Relaxed surfaces of BaO (P63/mmc)

Miller indices refer to the conventional cell with roughly a = 3.8 Å, c = 6.6 Å. A slab's termination, or an adsorbate's site, needn't be the most stable one. Unless it was free, the lattice is the bulk crystal's, which may come from another functional.

A (21-35) slab (48 Ba and 48 O atoms), relaxed in r2SCAN+rVV10:
96
Lattice="9.961 0 0 -4.269 18.0424 0 0 0 26.7512" pbc="T T F"
Ba 5.293 15.91 7.96
Ba 1.842 2.372 8.147
O 0.658 0.08 8.182
O 1.306 4.955 8.68
Ba 3.508 11.801 8.805
O -0.99 14.383 8.792
Ba -1.37 16.756 8.836
Ba 0.902 7.401 8.851
O 4.028 1.404 8.963
O 2.384 9.717 9.028
Ba 5.625 3.338 9.117
O 3.243 15.449 9.173
O 5.025 5.791 9.675
Ba 4.437 8.265 9.66
O 5.599 10.775 9.673
Ba 2.117 17.663 9.717
Ba -2.706 12.942 9.816
O 7.638 2.063 9.961
Ba -0.736 4.189 9.999
O -3.607 15.73 10.165
O -1.09 6.949 10.373
Ba 0.728 13.978 10.502
Ba 9.831 0.372 10.62
O 1.267 2.595 10.67
Ba -2.097 9.288 10.705
Ba 2.866 4.906 10.794
O -0.781 11.68 10.878
O 0.053 16.756 11.021
O 2.172 7.435 11.109
O 2.903 12.396 11.183
Ba 1.389 10.137 11.406
Ba 4.249 14.796 11.49
Ba 3.509 1.215 11.562
O 5.034 3.461 11.691
Ba 6.5 5.839 11.735
O 5.794 8.443 11.995
O 3.398 17.466 11.954
Ba 4.971 11.003 12.296
O 6.395 13.324 12.42
Ba -2.135 15.626 12.431
Ba 7.098 2.062 12.519
O 8.66 4.401 12.575
Ba 0.096 6.684 12.697
O 1.414 0.2 12.854
O -0.759 9.231 13.027
O -0.012 14.225 13.21
Ba -1.456 11.903 13.341
Ba 0.737 2.847 13.371
Ba 3.591 7.457 13.41
Ba 1.398 16.513 13.38
O 2.146 5.134 13.541
O 2.893 10.129 13.724
O 4.99 1.117 13.897
Ba 2.038 12.676 14.054
O 3.435 14.959 14.177
Ba 4.997 17.298 14.232
Ba 4.27 3.734 14.32
O 5.701 6.036 14.332
Ba 7.124 8.357 14.456
O 8.698 1.893 14.797
O 6.302 10.917 14.756
Ba 5.596 13.521 15.016
O -2.899 15.899 15.06
Ba 2.894 0.102 15.189
Ba 7.846 4.563 15.261
Ba 0.745 9.223 15.345
O -0.768 6.964 15.568
O -0.038 11.925 15.642
O 2.082 2.604 15.73
O 2.915 7.679 15.873
Ba 4.231 10.071 16.046
Ba -0.732 14.454 15.957
Ba 6.534 0.945 16.131
O 0.867 16.765 16.081
Ba 1.406 5.382 16.25
O 3.224 12.411 16.378
O 5.741 3.63 16.586
Ba 2.87 15.171 16.752
O 4.457 17.297 16.79
Ba 4.841 6.418 16.936
Ba 0.018 1.697 17.034
O 6.496 8.584 17.078
Ba -2.302 11.095 17.091
O -2.891 13.569 17.076
O 8.853 3.911 17.578
Ba -3.491 16.022 17.634
O -0.249 9.643 17.723
O -1.894 17.956 17.788
Ba 3.505 2.604 17.915
Ba -1.373 7.559 17.947
Ba 1.232 11.959 17.9
O 3.124 4.976 17.96
O 0.828 14.405 18.071
O 5.745 1.237 18.569
Ba 0.293 16.988 18.605
Ba 6.802 3.449 18.791

A (20-21) slab (28 Ba and 28 O atoms), relaxed in r2SCAN+rVV10:
56
Lattice="7.5298 0 0 1.8824 13.5754 0 0 0 26.8777" pbc="T T F"
Ba 1.881 4.979 8.188
Ba 5.645 4.963 8.161
O 9.383 13.497 8.475
O 3.768 3.209 8.644
O 7.51 3.226 8.89
Ba 1.81 1.376 9.261
Ba 5.699 1.375 9.297
O 3.767 6.16 9.419
O 7.529 6.198 9.453
Ba 5.652 11.294 9.681
Ba 1.883 11.475 9.747
O 3.9 9.631 10.399
O 7.4 9.632 10.438
Ba 1.884 7.823 10.728
Ba 5.644 7.719 10.784
O 3.895 12.755 11.001
O 7.411 12.755 11.051
Ba 3.764 4.229 11.268
Ba 7.53 4.273 11.321
O 1.872 2.357 11.797
O 5.654 2.352 11.891
Ba 3.754 0.523 12.488
Ba 7.536 0.558 12.468
O 1.919 5.625 12.543
O 5.612 5.575 12.674
Ba 3.791 10.627 12.865
Ba 7.507 10.622 12.873
O 1.881 8.824 13.323
O 5.649 8.798 13.555
Ba 3.739 6.995 14.013
Ba 7.553 7.001 14.004
O 1.917 12.047 14.204
O 5.611 11.998 14.335
Ba 1.893 3.524 14.39
Ba 5.641 3.489 14.41
O 7.523 1.694 14.987
O 3.775 1.689 15.081
Ba 7.53 13.349 15.557
Ba 3.766 13.393 15.61
O 7.648 4.868 15.827
O 3.635 4.867 15.877
Ba 5.645 9.8 16.15
Ba 1.886 9.903 16.094
O 7.66 7.99 16.439
O 3.63 7.992 16.479
Ba 5.647 6.147 17.131
Ba 1.877 6.328 17.197
O 7.531 11.424 17.425
O 3.762 11.463 17.459
Ba 3.837 2.67 17.617
Ba 7.478 2.672 17.581
O 5.667 0.821 17.988
O 1.88 0.838 18.234
O 5.677 4.125 18.403
Ba 5.649 12.644 18.69
Ba 1.884 12.66 18.717

A (11-22) slab (28 Ba and 28 O atoms), relaxed in r2SCAN+rVV10:
56
Lattice="7.5888 0 0 0 13.042 0 0 0 27.2412" pbc="T T F"
Ba 7.191 4.153 7.93
Ba 3.371 12.127 7.999
O 5.128 3.106 8.739
O 1.301 0.1 8.806
O 0.207 6.25 8.874
O 3.985 10.04 8.95
Ba 6.555 0.995 9.526
Ba 2.77 2.25 9.478
Ba 6.034 7.791 9.617
Ba 2.216 8.527 9.657
O 0.291 3.18 10.128
O 4.067 0.071 10.19
O 3.722 6.646 10.522
O 7.477 9.69 10.605
Ba 5.312 4.452 11.048
Ba 1.448 5.422 11.091
Ba 1.447 11.842 11.142
Ba 5.188 10.878 11.184
O 3.035 3.213 11.841
O 6.662 6.59 11.971
O 6.761 13.04 11.957
O 2.805 9.754 12.09
Ba 0.67 2.147 12.739
Ba 4.432 1.098 12.77
Ba 4.292 7.647 12.885
Ba 0.462 8.664 12.935
O 5.891 3.198 13.432
O 1.985 0 13.621
O 1.985 6.521 13.621
O 5.668 9.844 13.809
Ba 3.509 4.378 14.306
Ba 7.267 5.395 14.356
Ba 3.301 10.895 14.502
Ba 7.128 11.944 14.471
O 1.166 3.288 15.151
O 4.799 0.002 15.284
O 4.897 6.452 15.27
O 0.936 9.829 15.4
Ba 2.523 1.2 16.099
Ba 6.371 2.164 16.057
Ba 2.523 7.62 16.15
Ba 6.247 8.59 16.193
O 4.082 3.352 16.636
O 0.249 6.396 16.72
O 3.679 9.862 17.113
O 7.493 12.971 17.051
Ba 1.755 4.515 17.584
Ba 5.525 5.251 17.625
Ba 5.005 12.047 17.715
Ba 1.2 10.792 17.763
O 7.575 3.002 18.291
O 3.764 6.792 18.367
O 2.67 12.942 18.436
O 6.432 9.936 18.502
Ba 0.6 0.915 19.243
Ba 4.369 8.889 19.311

A (21-35) slab (48 Ba and 48 O atoms), relaxed in r2SCAN+rVV10:
96
Lattice="9.961 0 0 -4.269 18.0424 0 0 0 26.6012" pbc="T T F"
Ba -2.809 17.909 8.044
Ba -1.143 9.013 8.08
O 6.141 15.833 8.257
O -1.622 11.308 8.5
O 0.617 2.556 8.611
Ba 0.071 4.866 8.721
Ba -2.268 13.966 8.654
O 0.97 7.979 8.765
Ba 2.701 9.785 8.95
O -0.648 16.815 8.88
Ba 5.062 0.744 9.003
O 2.044 12.373 9.515
Ba 1.413 14.926 9.539
O 4.323 3.466 9.56
Ba 3.648 5.84 9.57
O 4.779 8.432 9.674
O 2.74 17.489 9.828
Ba 8.612 1.545 9.885
Ba 6.273 10.627 9.907
O 8.134 4.391 10.215
O 5.88 13.214 10.337
Ba 4.94 15.83 10.394
O -1.655 8.986 10.527
O 0.695 0.123 10.602
Ba 7.044 6.692 10.635
Ba -0.06 11.518 10.599
Ba 2.215 2.444 10.654
O 1.513 5.145 10.861
O -0.703 14.092 10.916
Ba 0.63 7.646 11.359
O 2.126 9.861 11.43
Ba -1.444 16.642 11.386
O 4.405 0.917 11.464
Ba 3.554 12.409 11.501
Ba 5.794 3.284 11.58
O 2.673 14.886 11.847
O 4.943 5.929 11.862
Ba 4.23 8.513 12.279
O 7.972 1.834 12.425
Ba 2.15 17.486 12.376
O 5.738 10.759 12.465
Ba -2.837 13.191 12.529
Ba -0.64 4.116 12.557
O -1.501 6.738 12.828
O -3.568 15.772 12.872
Ba 0.053 0.302 13.268
O 1.463 2.715 13.308
Ba 2.884 4.978 13.34
Ba -2.172 9.332 13.261
O -0.752 11.595 13.293
Ba 0.658 14.007 13.333
O 0.011 16.58 13.73
O 2.213 7.572 13.773
Ba 1.352 10.193 14.044
Ba 3.548 1.118 14.072
O 4.935 3.551 14.137
O 2.701 12.475 14.176
Ba 4.254 14.866 14.225
Ba 6.443 5.796 14.322
O 5.73 8.38 14.739
O 3.73 17.466 14.754
Ba 4.879 11.026 15.021
Ba 7.119 1.901 15.1
O 6.267 13.392 15.137
O 8.547 4.448 15.171
Ba 0.082 6.664 15.242
Ba -2.114 15.709 15.215
O 1.415 0.218 15.685
O -0.802 9.165 15.741
Ba -1.504 11.865 15.947
Ba 0.771 2.792 16.002
Ba 3.628 7.617 15.966
O 0.016 14.187 15.999
O 2.367 5.323 16.074
Ba 1.463 16.522 16.207
O 4.792 1.096 16.264
O 2.539 9.918 16.387
Ba 4.399 3.682 16.694
Ba 2.06 12.765 16.716
O 3.664 14.863 16.773
O 5.893 5.878 16.927
Ba 7.025 8.469 17.031
O 6.349 10.844 17.041
O 8.628 1.936 17.086
Ba 4.991 17.426 17.062
Ba 5.61 13.565 17.598
Ba 7.971 4.525 17.651
O -2.909 15.537 17.721
O -0.259 6.331 17.836
Ba 2.98 0.344 17.947
Ba 0.641 9.443 17.881
O 0.095 11.754 17.99
O 2.334 3.001 18.101
O 0.262 16.519 18.344
Ba 1.854 5.296 18.522
Ba -0.748 14.442 18.557

A (10-11) slab (20 Ba and 20 O atoms), relaxed in r2SCAN+rVV10:
40
Lattice="7.5298 0 0 1.8824 7.3516 0 0 0 30.4114" pbc="T T F"
O 1.891 7.183 8.463
Ba 5.66 4.759 9.124
Ba 1.905 4.944 9.215
O 3.894 2.99 9.379
Ba 1.783 1.174 9.508
Ba 5.667 1.03 9.562
O 7.391 2.929 9.616
O 3.92 5.867 10.732
O 7.425 5.848 10.826
Ba 3.786 3.435 12.055
Ba 7.51 3.462 12.142
O 1.876 1.504 12.201
O 5.64 1.46 12.32
Ba 1.894 6.924 12.471
Ba 5.628 6.884 12.496
O 1.933 4.487 13.707
O 5.601 4.446 13.81
Ba 1.896 2.016 14.958
Ba 5.638 1.988 14.982
O 7.548 0.077 15.127
O 3.747 0.044 15.285
Ba 7.539 5.485 15.429
Ba 3.752 5.457 15.454
O 7.576 3.027 16.601
O 3.714 2.986 16.705
Ba 3.754 0.549 17.941
Ba 7.549 0.589 17.916
O 7.538 6.013 18.092
O 3.771 5.969 18.21
Ba 5.668 4.011 18.269
Ba 1.861 4.038 18.357
O 5.752 1.625 19.585
O 1.727 1.606 19.679
O 5.786 4.544 20.796
Ba 7.51 6.443 20.849
Ba 3.865 6.299 20.904
O 1.754 4.483 21.033
Ba 3.742 2.529 21.197
Ba 7.517 2.714 21.288
O 3.757 0.29 21.948

A (11-20) slab (14 Ba and 14 O atoms), relaxed in r2SCAN+rVV10:
28
Lattice="6.521 0 0 0 6.589 0 0 0 27.0947" pbc="T T F"
Ba 1.833 1.647 7.871
Ba 4.688 4.942 7.871
O 0 0 8.223
O 0 3.295 8.223
O 3.26 0 9.559
O 3.26 3.295 9.559
Ba 5.318 1.647 9.823
Ba 1.203 4.942 9.823
Ba 2.117 1.647 11.647
Ba 4.404 4.942 11.647
O 0 0 11.741
O 0 3.295 11.741
O 3.26 0 13.547
Ba 5.421 1.647 13.547
O 3.26 3.295 13.547
Ba 1.1 4.942 13.547
O 0 0 15.354
Ba 2.117 1.647 15.447
O 0 3.295 15.354
Ba 4.404 4.942 15.447
Ba 5.318 1.647 17.272
Ba 1.203 4.942 17.272
O 3.26 0 17.536
O 3.26 3.295 17.536
O 0 0 18.871
O 0 3.295 18.871
Ba 1.833 1.647 19.223
Ba 4.688 4.942 19.223

A (21-30) slab (18 Ba and 18 O atoms), relaxed in r2SCAN+rVV10 with the first 12 atoms held:
36
Lattice="6.589 0 0 0 9.961 0 0 0 26.4804" pbc="T T F"
Ba 4.942 0 11.597
O 0 7.826 12.008
O 3.295 7.826 12.008
Ba 1.647 5.692 12.419
Ba 4.942 3.557 12.829
O 0 1.423 13.24
O 3.295 1.423 13.24
Ba 1.647 9.249 13.651
Ba 4.942 7.115 14.062
O 0 4.98 14.473
O 3.295 4.98 14.473
Ba 1.647 2.846 14.883
Ba 4.942 8.99 7.999
Ba 1.647 5.394 8.628
O 0 7.226 8.629
O 3.294 7.226 8.629
Ba 4.942 2.733 9.104
O 3.447 0.77 9.532
O 6.437 0.77 9.532
Ba 1.647 8.761 9.935
Ba 4.942 6.344 10.432
O 0.014 4.206 10.582
O 3.281 4.206 10.582
Ba 1.647 2.161 11.041
Ba 4.942 0.685 15.44
O 3.308 8.601 15.898
O 6.575 8.601 15.898
Ba 1.647 6.463 16.049
Ba 4.942 4.046 16.546
O 0.152 2.076 16.948
O 3.142 2.076 16.948
Ba 1.647 0.113 17.376
O 0 5.581 17.852
O 3.295 5.581 17.852
Ba 4.942 7.413 17.852
Ba 1.647 3.817 18.482

A (31-40) slab (24 Ba and 24 O atoms), relaxed in r2SCAN+rVV10 with the first 18 atoms held:
48
Lattice="6.589 0 0 0 13.5745 0 0 0 26.953" pbc="T T F"
Ba 4.942 0.522 11.517
Ba 1.647 6.265 11.819
O 0 12.008 12.12
O 3.295 12.008 12.12
Ba 4.942 4.177 12.421
Ba 1.647 9.92 12.723
O 0 2.088 13.024
O 3.295 2.088 13.024
Ba 4.942 7.831 13.326
Ba 1.647 0 13.627
O 0 5.743 13.929
O 3.295 5.743 13.929
Ba 4.942 11.486 14.23
Ba 1.647 3.655 14.532
O 0 9.398 14.833
O 3.295 9.398 14.833
Ba 4.942 1.566 15.134
Ba 1.647 7.309 15.436
Ba 4.942 12.828 8.041
Ba 4.942 3.05 8.849
O 0 11.128 8.828
O 3.294 11.128 8.828
Ba 1.647 9.298 9.01
O 3.446 1.142 9.415
O 6.437 1.142 9.415
Ba 4.942 6.682 9.763
Ba 1.647 12.79 9.987
O 3.422 4.718 10.328
O 6.462 4.718 10.328
Ba 1.647 2.738 10.739
Ba 4.942 10.404 10.697
O 0.009 8.27 11.058
O 3.286 8.27 11.058
O 3.303 13.136 15.895
O 6.58 13.136 15.895
Ba 4.942 5.093 16.214
Ba 1.647 11.002 16.256
O 0.128 3.113 16.625
O 3.167 3.113 16.625
Ba 4.942 8.616 16.966
Ba 1.647 1.15 17.19
O 0.152 6.689 17.538
O 3.143 6.689 17.538
Ba 4.942 12.108 17.943
Ba 1.647 4.781 18.104
O 0 10.278 18.126
O 3.295 10.278 18.126
Ba 1.647 8.578 18.912

A (11-21) slab (28 Ba and 28 O atoms), relaxed in r2SCAN+rVV10:
56
Lattice="6.521 0 0 0 13.7053 0 0 0 28.4702" pbc="T T F"
Ba 1.886 1.757 8.245
O 0.397 0.013 8.325
Ba 5.687 8.647 8.409
O 3.546 9.414 9.031
O 6.462 3.143 9.073
Ba 4.539 4.658 9.164
Ba 1.37 11.713 9.211
O 6.174 6.529 9.606
O 3.211 13.096 9.972
Ba 5.342 0.929 10.081
Ba 2.143 7.892 10.305
O 3.169 2.714 10.396
O 0.092 9.545 10.497
Ba 1.108 4.232 11.047
Ba 4.428 11.081 11.054
O 3.342 5.78 11.395
O 0.05 12.614 11.565
Ba 2.121 0.566 11.976
Ba 5.386 7.398 11.961
O 6.498 2.154 12.45
O 3.233 8.946 12.456
Ba 4.354 3.691 12.823
Ba 1.124 10.61 12.903
O 6.489 5.324 13.298
O 3.267 12.124 13.407
Ba 5.43 0.038 13.779
Ba 2.148 6.877 13.804
O 3.26 1.616 14.235
O 0 8.469 14.235
Ba 1.091 3.195 14.691
Ba 4.373 10.062 14.667
O 3.254 4.815 15.063
O 0.032 11.615 15.172
Ba 5.397 6.328 15.568
Ba 2.167 13.247 15.648
O 0.023 1.079 16.02
O 3.288 7.992 16.015
Ba 4.4 2.667 16.495
Ba 1.135 9.54 16.509
O 6.471 4.324 16.905
O 3.179 11.158 17.075
Ba 2.093 5.858 17.416
Ba 5.413 12.706 17.423
O 6.429 7.393 17.973
O 3.352 0.519 18.074
Ba 4.378 9.046 18.165
Ba 1.179 2.304 18.39
O 3.31 3.843 18.499
O 0.347 10.409 18.864
Ba 5.151 5.225 19.26
Ba 1.982 12.28 19.306
O 0.059 0.089 19.397
O 2.975 7.524 19.439
O 6.124 3.22 20.145
Ba 0.834 8.291 20.062
Ba 4.635 1.476 20.225
